Relaxed point defects in Ni2Pd (I4/mmm)

Each is one defect in a periodic cell, named by the atoms that it adds and removes. Nearby atoms may have rearranged, and its site needn't be the most stable one. Unless it was free, the lattice is the bulk crystal's, which may come from another functional.

One interstitial H atom (HNi26Pd13, net moment 23 μB), relaxed in r2SCAN with the lattice free:
40
Lattice="-13.2466 -2.6493 0 19.87 3.974 -5.2049 21.1946 -2.6493 0" pbc="T T T"
Pd 11.925 1.345 -5.139
Ni 21.207 -2.618 -3.361
Ni 2.644 0.024 -3.383
Ni 5.302 0.02 -3.435
Ni 7.96 0.016 -3.383
Ni 10.591 0.009 -3.361
Ni 13.261 0.01 -3.361
Ni 15.899 0.016 -3.379
Ni 18.544 0.011 -3.383
Ni 21.202 0.02 -3.379
Ni 23.843 0.02 -3.379
Ni 26.501 0.029 -3.383
Ni 29.146 0.024 -3.379
Ni 31.784 0.03 -3.361
Ni -3.98 -1.308 -1.86
Ni -1.322 -1.305 -1.866
Ni 1.337 -1.301 -1.86
Ni 3.964 -1.317 -1.86
Ni 6.639 -1.318 -1.86
Ni 9.269 -1.31 -1.855
Ni 11.928 -1.314 -1.86
Ni 14.58 -1.312 -1.855
Ni 17.219 -1.298 -1.855
Ni 19.87 -1.296 -1.86
Ni 22.53 -1.299 -1.855
Ni 25.159 -1.291 -1.86
Ni 27.835 -1.292 -1.86
H 5.302 0.02 -1.775
Pd -10.6 -2.629 -0.003
Pd -5.289 -2.63 -0.003
Pd -2.646 -2.633 -0.026
Pd 0.006 -2.63 -0.026
Pd 2.654 -2.628 -0.016
Pd 5.302 -2.635 -0.003
Pd 7.95 -2.628 -0.016
Pd 10.601 -2.631 -0.016
Pd 13.25 -2.623 -0.003
Pd 15.897 -2.63 -0.016
Pd 18.545 -2.629 -0.026
Pd 21.198 -2.626 -0.026

One interstitial C atom (CNi50Pd25, net moment 43.2 μB), relaxed in r2SCAN with the lattice free:
76
Lattice="0 0 10.4686 -6.6135 -6.6135 -5.2343 6.6135 -6.6135 5.2343" pbc="T T T"
Ni -5.29 -5.29 -3.427
Ni -3.951 -6.615 -1.807
Ni -3.988 -3.989 -1.829
Pd -2.638 -7.941 0.017
Pd -2.638 -5.289 0.017
Pd -2.643 -2.644 -0.027
Pd -5.28 -5.281 0.07
Ni -1.299 -9.291 1.842
Ni 1.297 -9.291 1.842
Ni -3.92 -3.921 1.848
Ni -1.299 -3.939 1.842
Ni 1.297 -3.939 1.842
Ni -1.326 -1.326 1.807
Ni 1.324 -1.326 1.807
C -0.001 -0.001 1.777
Ni -3.924 -6.615 1.866
Ni -1.305 -6.615 1.85
Ni 1.303 -6.615 1.85
Ni -5.243 -5.244 3.321
Ni -0.001 -10.565 3.428
Ni -2.61 -7.961 3.362
Ni -0.001 -7.954 3.38
Ni 2.609 -7.961 3.362
Ni -2.61 -5.268 3.362
Ni -0.001 -5.276 3.38
Ni 2.609 -5.268 3.362
Ni -0.001 -2.664 3.428
Ni -2.627 -2.627 3.406
Ni 2.625 -2.627 3.406
Ni -0.001 -0.001 3.57
Pd -3.946 -6.615 5.155
Pd -1.318 -6.615 5.225
Pd 1.316 -6.615 5.225
Pd 3.944 -6.615 5.155
Pd -3.972 -3.972 5.208
Pd 3.97 -3.972 5.208
Pd -1.327 -9.252 5.251
Pd 1.325 -9.252 5.251
Pd -1.327 -3.978 5.251
Pd 1.325 -3.978 5.251
Pd -1.335 -1.336 5.304
Pd 1.333 -1.336 5.304
Ni 5.288 -5.29 7.042
Ni -0.001 -10.538 7.1
Ni -2.677 -7.913 7.076
Ni -0.001 -7.919 7.085
Ni 2.675 -7.913 7.076
Ni -2.677 -5.317 7.076
Ni -0.001 -5.311 7.085
Ni 2.675 -5.317 7.076
Ni -2.695 -2.696 7.082
Ni -0.001 -2.692 7.1
Ni 2.693 -2.696 7.082
Ni -0.001 -0.001 7.128
Ni -1.347 -9.224 8.597
Ni 1.346 -9.224 8.597
Ni -1.34 -6.615 8.614
Ni 1.338 -6.615 8.614
Ni -1.347 -4.005 8.597
Ni 1.346 -4.005 8.597
Ni 3.987 -3.989 8.64
Ni -1.372 -1.373 8.555
Ni 1.37 -1.373 8.555
Ni 3.95 -6.615 8.662
Pd -0.001 -0.001 10.221
Pd -0.001 -10.56 10.389
Pd -0.001 -2.67 10.389
Pd 2.642 -2.644 10.442
Pd -0.001 -7.932 10.46
Pd 2.636 -7.941 10.486
Pd -0.001 -5.298 10.46
Pd 2.636 -5.289 10.486
Pd 5.278 -5.281 10.539
Ni 3.922 -6.615 12.334
Ni 3.918 -3.921 12.316
Ni 5.241 -5.244 13.789

One interstitial B atom (BNi50Pd25, net moment 43.6 μB), relaxed in r2SCAN with the lattice free:
76
Lattice="0 0 10.4706 -6.615 -6.615 -5.2353 6.615 -6.6151 5.2353" pbc="T T T"
Ni -5.291 -5.302 -3.433
Ni -3.99 -6.606 -1.864
Ni -3.99 -3.999 -1.864
Pd -2.646 -7.939 -0.028
Pd -5.28 -5.302 0.042
Pd -2.642 -5.302 -0.01
Pd -2.646 -2.665 -0.028
Ni -1.321 -9.272 1.803
Ni 1.313 -9.283 1.802
Ni -1.321 -6.639 1.837
Ni -1.321 -3.966 1.837
Ni -1.321 -1.333 1.803
Ni 1.313 -1.322 1.802
Ni -3.94 -6.64 1.852
Ni 1.297 -6.64 1.852
Ni -3.94 -3.964 1.852
Ni 1.297 -3.964 1.852
Ni 0.049 -10.547 3.401
Ni -2.625 -7.971 3.372
Ni -0.018 -7.971 3.372
Ni 2.599 -7.997 3.378
Ni -5.247 -5.302 3.357
Ni -2.628 -5.302 3.367
Ni -0.015 -5.302 3.367
Ni 2.604 -5.302 3.357
Ni -2.625 -2.634 3.372
Ni -0.018 -2.634 3.372
Ni 2.599 -2.608 3.378
Ni 0.049 -0.057 3.401
Pd -3.958 -6.627 5.207
Pd -1.321 -6.623 5.226
Pd 1.316 -6.627 5.207
Pd 3.96 -6.636 5.153
Pd -3.958 -3.978 5.207
Pd -1.321 -3.982 5.226
Pd 1.316 -3.978 5.207
Pd 3.96 -3.969 5.153
Pd -1.321 -9.262 5.277
Pd 1.325 -9.271 5.251
Pd -1.321 -1.343 5.277
Pd 1.325 -1.334 5.251
Ni 5.294 -5.302 6.89
Ni 2.659 -7.937 7.038
Ni 2.648 -5.302 7.038
Ni 2.659 -2.668 7.038
Ni 0.059 -10.538 7.14
Ni -2.659 -7.921 7.088
Ni 0.017 -7.921 7.088
Ni -2.658 -5.302 7.072
Ni 0.015 -5.302 7.072
Ni -2.659 -2.684 7.088
Ni 0.017 -2.684 7.088
Ni 0.059 -0.067 7.14
Ni -1.321 -9.228 8.593
Ni 1.373 -9.223 8.614
Ni 3.924 -6.672 8.637
Ni -1.321 -6.609 8.603
Ni 1.348 -6.606 8.607
Ni -1.321 -3.996 8.603
Ni 1.348 -3.999 8.607
Ni 3.924 -3.932 8.637
Ni -1.321 -1.377 8.593
Ni 1.373 -1.382 8.614
B 5.294 -5.302 8.752
Pd 0.012 -10.584 10.388
Pd 0.003 -7.939 10.443
Pd 0.003 -2.666 10.443
Pd 0.012 -0.021 10.388
Pd 2.647 -7.949 10.486
Pd -0.001 -5.302 10.461
Pd 2.638 -5.302 10.512
Pd 2.647 -2.656 10.486
Pd 5.294 -5.302 10.752
Ni 3.914 -6.682 12.375
Ni 3.914 -3.923 12.375
Ni 5.294 -5.302 13.796

One interstitial N atom (NNi50Pd25, net moment 44.4 μB), relaxed in r2SCAN with the lattice free:
76
Lattice="0 0 10.4718 -6.6161 -6.6161 -5.2359 6.6161 -6.6161 5.2359" pbc="T T T"
Ni -5.295 -5.295 -3.423
Ni -3.945 -6.618 -1.801
Ni -3.992 -3.992 -1.833
Pd -2.638 -7.945 0.019
Pd -2.638 -5.29 0.019
Pd -2.645 -2.645 -0.028
Pd -5.282 -5.282 0.077
Ni -1.299 -9.297 1.842
Ni 1.297 -9.297 1.842
Ni -3.919 -3.919 1.847
Ni -1.299 -3.938 1.842
Ni 1.297 -3.938 1.842
Ni -1.323 -1.323 1.813
Ni 1.321 -1.323 1.813
N -0.001 -0.001 1.805
Ni -3.92 -6.618 1.867
Ni -1.305 -6.618 1.85
Ni 1.303 -6.618 1.85
Ni -5.241 -5.241 3.314
Ni -0.001 -10.561 3.435
Ni -2.609 -7.966 3.363
Ni -0.001 -7.957 3.381
Ni 2.607 -7.966 3.363
Ni -2.609 -5.269 3.363
Ni -0.001 -5.278 3.381
Ni 2.607 -5.269 3.363
Ni -0.001 -2.674 3.435
Ni -2.626 -2.627 3.403
Ni 2.624 -2.627 3.403
Ni -0.001 -0.001 3.581
Pd -3.949 -6.618 5.151
Pd -1.319 -6.618 5.227
Pd 1.317 -6.618 5.227
Pd 3.947 -6.618 5.151
Pd -3.973 -3.974 5.208
Pd 3.971 -3.974 5.208
Pd -1.328 -9.255 5.255
Pd 1.326 -9.255 5.255
Pd -1.328 -3.98 5.255
Pd 1.326 -3.98 5.255
Pd -1.336 -1.337 5.313
Pd 1.334 -1.337 5.313
Ni 5.293 -5.295 7.048
Ni -0.001 -10.537 7.103
Ni -2.681 -7.916 7.077
Ni -0.001 -7.921 7.086
Ni 2.679 -7.916 7.077
Ni -2.681 -5.319 7.077
Ni -0.001 -5.314 7.086
Ni 2.679 -5.319 7.077
Ni -2.699 -2.7 7.083
Ni -0.001 -2.698 7.103
Ni 2.697 -2.7 7.083
Ni -0.001 -0.001 7.135
Ni -1.35 -9.225 8.598
Ni 1.348 -9.225 8.598
Ni -1.34 -6.618 8.617
Ni 1.339 -6.618 8.617
Ni -1.35 -4.01 8.598
Ni 1.348 -4.01 8.598
Ni 3.99 -3.992 8.639
Ni -1.377 -1.378 8.55
Ni 1.375 -1.378 8.55
Ni 3.943 -6.618 8.671
Pd -0.001 -0.001 10.182
Pd -0.001 -10.565 10.387
Pd -0.001 -2.67 10.387
Pd 2.643 -2.645 10.444
Pd -0.001 -7.936 10.463
Pd 2.636 -7.945 10.49
Pd -0.001 -5.299 10.463
Pd 2.636 -5.29 10.49
Pd 5.28 -5.282 10.549
Ni 3.919 -6.618 12.339
Ni 3.917 -3.919 12.319
Ni 5.239 -5.241 13.786
